Relaxed surfaces of Sr2MgP2 (Cmc21)

Miller indices refer to the conventional cell with roughly a = 4.3 Å, b = 16.5 Å, c = 7.5 Å. A slab's termination, or an adsorbate's site, needn't be the most stable one. Unless it was free, the lattice is the bulk crystal's, which may come from another functional.

A (130) slab (8 Mg, 16 P and 16 Sr atoms), relaxed in r2SCAN+rVV10:
40
Lattice="7.532 0 0 0 10.442 0 0 0 28.1665" pbc="T T F"
Sr 3.904 8.422 7.72
Mg 2.661 5.391 8.303
P 5.161 5.875 8.408
Sr 4.962 2.709 8.766
P 1.969 3.089 8.959
P 5.686 10.253 9.039
P 1.571 7.502 9.446
Sr 1.087 0.244 9.541
Mg 6.492 7.916 9.685
Sr 7.496 4.904 10.274
Sr 3.801 5.919 11.176
Mg 2.621 2.835 11.425
P 5.266 3.277 11.8
Sr 4.986 0.009 11.985
P 2.02 0.507 12.387
P 5.9 7.551 12.366
Sr 1.264 7.99 12.791
P 1.506 4.79 12.97
Mg 6.439 5.251 13.339
Sr 7.506 2.197 13.699
Sr 3.74 3.168 14.467
Mg 2.673 0.115 14.828
P 5.272 0.575 15.196
Sr 5.03 7.817 15.376
P 5.786 4.858 15.779
P 2.134 8.257 15.8
Sr 1.22 5.356 16.181
P 1.5 2.089 16.366
Mg 6.387 2.53 16.741
Sr 0.035 9.888 16.99
Sr 3.73 0.461 17.893
Mg 2.726 7.891 18.482
Sr 4.853 5.122 18.625
P 5.337 8.305 18.721
P 1.92 5.555 19.127
P 5.735 2.276 19.207
Sr 1.196 2.657 19.4
P 1.395 9.933 19.758
Mg 6.427 10.416 19.863
Sr 0.138 7.385 20.447

A (001) slab (4 Mg, 8 P and 8 Sr atoms), relaxed in r2SCAN+rVV10 with the first 8 atoms held:
20
Lattice="4.3214 0 0 -2.1607 8.1864 0 0 0 29.3536" pbc="T T F"
Sr 0 3.337 12.715
P 2.161 0.957 12.979
P 2.161 5.393 13.508
Mg 0 6.634 14.122
Sr 0 0.632 15.232
Sr 2.161 4.85 16.481
P 0 7.229 16.745
P 0 2.793 17.274
Sr 0 0.496 7.739
Sr 2.161 4.848 9.107
P 0 7.223 9.174
P 0 2.747 9.666
Mg 2.161 1.516 10.388
Sr 2.161 7.567 11.537
Mg 2.161 1.595 17.923
Sr 2.161 7.565 18.989
P 2.161 0.931 20.426
Sr 0 3.217 20.506
P 2.161 5.383 20.998
Mg 0 6.696 21.411

A (021) slab (6 Mg, 12 P and 12 Sr atoms), relaxed in r2SCAN+rVV10 with the first 10 atoms held:
30
Lattice="4.3214 0 0 -2.1607 11.1242 0 0 0 30.1504" pbc="T T F"
Sr 0 5.556 13.243
P 0 8.529 13.283
Mg 2.161 3.197 13.905
P 0 1.868 14.293
Mg 2.161 8.031 14.575
Sr 0 10.942 15.102
P 2.161 5.411 15.433
Sr 0 3.481 16.849
Sr 0 7.175 16.871
P 2.161 9.37 16.908
Sr 0 0.361 7.82
P 0 3.199 7.881
P 2.161 7.928 8.771
Mg 0 9.037 8.839
Mg 2.161 2.92 8.934
Sr 0 5.717 9.374
P 2.161 0.235 9.892
Sr 0 2.154 11.247
P 2.161 4.285 11.411
Sr 2.161 9.53 11.403
P 2.161 2.465 18.795
Sr 0 10.675 18.778
Mg 2.161 8.274 19.376
P 0 7.015 19.86
Mg 0 2.111 20.119
Sr 2.161 4.857 20.752
P 2.161 10.48 21.138
Sr 0 8.73 22.132
P 0 3.404 22.291
Sr 2.161 1.501 22.592

A (011) slab (6 Mg, 12 P and 12 Sr atoms), relaxed in r2SCAN+rVV10 with the first 10 atoms held:
30
Lattice="4.3214 0 0 0 18.0221 0 0 0 25.1706" pbc="T T F"
P 2.161 4.174 11.121
Mg 0 5.558 11.16
Sr 0 1.974 11.26
Sr 2.161 8.006 11.256
Sr 0 15.868 11.785
P 2.161 10.822 12.208
P 2.161 17.945 12.495
P 0 7.194 13.295
Mg 0 9.951 13.284
Sr 2.161 4.922 14.049
P 0 11.482 7.722
Sr 2.161 9.313 7.902
Sr 0 15.527 7.952
Mg 2.161 12.666 8.108
Sr 2.161 5.177 8.428
P 0 0.215 8.83
P 0 7.163 8.917
P 2.161 14.601 9.754
Mg 2.161 17.601 9.82
Sr 0 12.307 10.771
Mg 2.161 16.148 14.532
Sr 0 0.62 14.625
P 0 14.79 14.605
Sr 2.161 12.403 14.893
Sr 2.161 8.551 15.45
P 0 3.416 15.642
P 0 10.495 15.747
Mg 2.161 2.397 16.531
P 2.161 17.794 16.634
Sr 0 16.03 17.302

A (150) slab (8 Mg, 16 P and 16 Sr atoms), relaxed in r2SCAN+rVV10:
40
Lattice="7.532 0 0 0 13.5548 0 0 0 25.9384" pbc="T T F"
Sr 4.902 11.882 7.781
Mg 2.618 0.852 8.002
P 2.027 12.017 8.071
P 5.161 1.246 8.226
Sr 3.899 3.882 8.299
P 1.581 2.514 9.71
Sr 0.004 13.297 9.8
Mg 6.499 2.796 9.994
P 5.728 5.213 10.045
Mg 2.538 10.82 10.252
Sr 4.989 8.019 10.528
Sr 1.115 5.507 10.7
P 5.292 11.202 10.742
Sr 3.753 0.373 10.864
P 2.053 8.378 10.872
P 1.515 12.414 12.346
P 5.869 1.684 12.4
Sr 0.005 9.733 12.557
Mg 6.455 12.78 12.797
Sr 4.99 4.573 12.914
Sr 1.224 2.093 13.024
Mg 2.689 7.441 13.141
Sr 3.771 10.488 13.381
P 2.103 4.982 13.538
P 5.281 7.808 13.592
Sr 7.519 6.293 15.074
P 5.819 11.843 15.067
Sr 4.881 1.159 15.238
P 1.526 9.019 15.196
Sr 1.223 12.203 15.41
Mg 6.304 9.401 15.686
P 1.962 1.453 15.893
Mg 2.733 3.87 15.944
Sr 3.77 6.924 16.138
P 5.347 4.152 16.228
Sr 0.133 2.784 17.639
P 1.395 5.42 17.712
Mg 6.384 5.815 17.937
P 5.794 8.204 17.867
Sr 1.136 8.339 18.157
